Relaxed surfaces of MnFeTe2 (Pmma)

Miller indices refer to the conventional cell with roughly a = 6.4 Å, b = 4.0 Å, c = 7.0 Å. A slab's termination, or an adsorbate's site, needn't be the most stable one. Unless it was free, the lattice is the bulk crystal's, which may come from another functional.

A (011) slab (6 Fe, 6 Mn and 12 Te atoms), relaxed in r2SCAN+rVV10:
24
Lattice="6.4344 0 0 0 8.1333 0 0 0 23.6108" pbc="T T F"
Te 4.827 2.084 7.041
Te 4.825 6.082 7.061
Mn 3.365 0.04 8.387
Mn 6.286 0.04 8.387
Fe 3.474 4.077 8.387
Fe 6.18 4.078 8.388
Te 1.608 6.082 9.317
Te 1.609 2.133 9.357
Te 4.826 0.1 10.743
Te 4.826 4.073 10.77
Fe 0 2.096 11.805
Fe 3.217 2.096 11.805
Mn 0 6.162 11.805
Mn 3.217 6.162 11.805
Te 1.609 0.118 12.84
Te 1.609 4.091 12.868
Te 4.825 2.058 14.254
Te 4.826 6.243 14.294
Fe 0.254 0.114 15.223
Fe 2.96 0.114 15.224
Mn 0.148 4.151 15.224
Mn 3.069 4.151 15.224
Te 1.609 6.243 16.55
Te 1.608 2.108 16.57

A (111) slab (16 Fe, 16 Mn and 32 Te atoms, net moment 2.5 μB), relaxed in r2SCAN+rVV10:
64
Lattice="8.1333 0 0 4.1913 14.6352 0 0 0 26.5379" pbc="T T F"
Te 6.404 13.244 7.785
Te 6.117 9.51 8.073
Te 10.191 9.871 8.147
Te 8.348 2.606 8.398
Te 3.975 2.548 8.467
Te 8.267 6.294 8.705
Fe 8.011 11.246 8.726
Mn 4.27 11.61 8.651
Te 4.069 6.212 8.812
Te 10.361 13.875 8.762
Mn 6.174 4.419 8.923
Fe 2.031 4.488 9.253
Mn 0.601 0.061 9.407
Fe 3.574 0.063 9.492
Fe 8.203 8.736 9.794
Mn 4.135 8.805 9.896
Mn 6.22 1.758 10.171
Fe 2.173 1.836 10.435
Te 8.197 11.621 11.34
Fe 8.332 6.088 11.368
Te 4.345 11.539 11.377
Mn 10.399 13.489 11.497
Fe 6.29 13.635 11.521
Te 6.296 4.192 11.684
Mn 4.261 6.209 11.663
Te 2.119 4.182 11.839
Te 6.342 8.091 11.824
Te 10.233 8.079 11.846
Te 4.196 0.843 12.082
Te 8.252 0.837 12.098
Fe 6.34 10.552 13.021
Mn 10.252 10.607 13.007
Mn 4.292 3.35 13.531
Fe 8.205 3.405 13.517
Te 6.293 13.12 14.439
Te 10.348 13.114 14.455
Te 4.312 5.878 14.692
Te 8.203 5.866 14.714
Te 4.293 9.775 14.699
Mn 10.284 7.748 14.874
Te 8.249 9.765 14.853
Fe 0.122 0.322 15.017
Mn 4.146 0.468 15.041
Te 6.348 2.336 15.198
Te 2.067 2.418 15.161
Fe 6.213 7.869 15.17
Fe 4.238 12.121 16.102
Mn 8.325 12.199 16.367
Mn 2.276 5.152 16.641
Fe 6.342 5.221 16.743
Fe 10.971 13.894 17.046
Mn 5.81 13.896 17.131
Fe 4.381 9.469 17.285
Mn 8.371 9.538 17.615
Te 2.343 7.745 17.726
Te 4.184 0.082 17.775
Fe 6.534 2.711 17.811
Te 6.277 7.662 17.833
Mn 2.141 2.347 17.887
Te 6.196 11.351 18.139
Te 10.57 11.409 18.071
Te 4.353 4.086 18.391
Te 8.428 4.447 18.464
Te 8.141 0.713 18.753

A (102) slab (8 Fe, 8 Mn and 16 Te atoms, net moment 1 μB), relaxed in r2SCAN+rVV10 with the first 14 atoms held:
32
Lattice="4.0039 0 0 0 14.6876 0 0 0 26.6857" pbc="T T F"
Te 2.002 7.642 11.485
Te 0 0.254 11.567
Mn 0 5.638 11.792
Fe 2.002 12.981 11.792
Te 0 11.021 12.017
Te 2.002 3.633 12.099
Fe 2.002 1.113 13.343
Mn 0 8.456 13.343
Te 2.002 13.28 14.587
Te 0 5.891 14.668
Fe 2.002 3.931 14.894
Mn 0 11.275 14.894
Te 0 1.971 15.119
Te 2.002 9.27 15.201
Te 0 9.108 8.23
Te 2.002 2.073 8.268
Te 2.002 12.943 8.389
Mn 0 0.22 8.835
Te 0 5.471 8.809
Fe 2.002 7.304 8.907
Mn 0 11.522 9.356
Mn 0 2.973 10.057
Fe 2.002 9.977 10.123
Mn 0 14.319 16.523
Fe 2.002 6.599 16.625
Fe 2.002 12.741 17.255
Mn 0 2.316 17.818
Te 2.002 4.198 17.753
Fe 2.002 9.339 17.786
Te 0 11.318 18.154
Te 0 7.586 18.37
Te 2.002 0.381 18.48

A (110) slab (8 Fe, 8 Mn and 16 Te atoms), relaxed in r2SCAN+rVV10 with the first 10 atoms held:
32
Lattice="7.5784 0 0 0 7.0795 0 0 0 27.8778" pbc="T T F"
Mn 5.463 0 12.239
Fe 1.674 3.54 12.239
Te 3.04 1.235 13.089
Te 6.829 2.398 13.089
Mn 0.616 0 13.939
Fe 4.405 3.54 13.939
Te 1.982 4.682 14.789
Te 5.771 5.844 14.789
Mn 3.348 0 15.639
Fe 7.137 3.54 15.639
Te 2.073 6.112 7.501
Te 5.646 4.537 7.733
Fe 0.359 4.637 8.772
Mn 7.562 0.132 8.948
Fe 3.316 4.3 8.968
Te 5.151 1.1 9.6
Te 1.438 2.443 9.707
Mn 2.814 6.766 10.137
Fe 6.229 3.478 10.166
Te 0.347 5.793 11.324
Te 4.161 4.687 11.443
Te 0.867 1.234 16.446
Te 4.622 2.375 16.545
Mn 6.254 6.941 17.456
Fe 2.109 3.293 17.751
Te 3.501 5.775 18.219
Te 7.384 4.584 18.264
Mn 1.386 0.725 19.042
Mn 4.216 1.044 19.029
Fe 5.073 3.435 18.999
Te 6.562 1.159 20.141
Te 2.72 2.729 20.329
